Computed properties of CsRbLi2Zn2S4 (C2)

This crystal was modelled from RbNaZnS2 (C2/c; itself a constructed crystal) by replacing Na by Li, then replacing 50% of the Rb by Cs in an ordered pattern.

We optimised the atoms and lattice with plane-wave r2SCAN in our DFT code, keeping the symmetry. For comparison we relaxed it with the hybrid HSE06 (VASP) and PBEsol (our DFT code).

Computing times, on virtual CPUs of a shared AMD EPYC server
Method | k-points | One run
r2SCAN (our DFT code) | 5×5×5 | 1.8 min on 1 CPU
PBEsol (our DFT code) | 5×5×5 | 50 s on 1 CPU
r2SCAN+SOC (our DFT code) | 5×5×5 | 87 s on 2 CPUs
mBEEF (VASP) | 5×5×5 | not given
DD-PBE0 (VASP) | 3×3×3 | not given
HSE06 (VASP) | 3×3×3 | not given
One run is the wall time to compute the 10-atom cell from scratch, at fixed geometry with those k-points, plus any analysis of its bands, orbitals and charges, which differs between methods. One run of DD-PBE0 (VASP) leaves out the run for its permittivity. Semilocal runs correct the energies, forces and stresses of HSE06 (VASP) for a coarse k-mesh, and a single run's time leaves them out.

The formation energy's elemental references include the S8 molecule. The HSE06 k-mesh is coarse, which can put its gap about 0.05 eV off.

The crystal is monoclinic (C2). Its primitive cell in JSON:
{"lattice_angstrom": [[5.7276, 2.0066, 3.1126], [-5.7276, 2.0066, 3.1126], [0.0, -6.3392, 0.1447]], "species": ["Li", "Li", "S", "S", "S", "S", "Zn", "Zn", "Cs", "Rb"], "fractional": [[0.2449, 0.7551, 0.25], [0.7556, 0.2444, 0.75], [0.7982, 0.5609, 0.1052], [0.2035, 0.4394, 0.8957], [0.4391, 0.2018, 0.3948], [0.5606, 0.7965, 0.6043], [0.5052, 0.4948, 0.25], [0.4957, 0.5043, 0.75], [0.8732, 0.1268, 0.25], [0.1239, 0.8761, 0.75]]}

Property | Method and value
Band gap (eV) | r2SCAN gives 3.35, HSE06 gives 3.82, PBEsol gives 2.74
Formation energy (eV/atom) | r2SCAN gives −1.304, HSE06 gives −1.203, PBEsol gives −1.135
Volume per atom (Å³) | r2SCAN gives 22.94, HSE06 gives 23.15, PBEsol gives 22.27
Mean static permittivity | r2SCAN gives 9.1, PBEsol gives 9.8

In r2SCAN the gap is direct; the valence edge is mainly S p.

At 0 K, r2SCAN finds no imaginary vibration at the zone centre. Its r2SCAN energy of mixing from RbLiZnS2 and CsLiZnS2 in the C2/c structure is +4 meV/atom.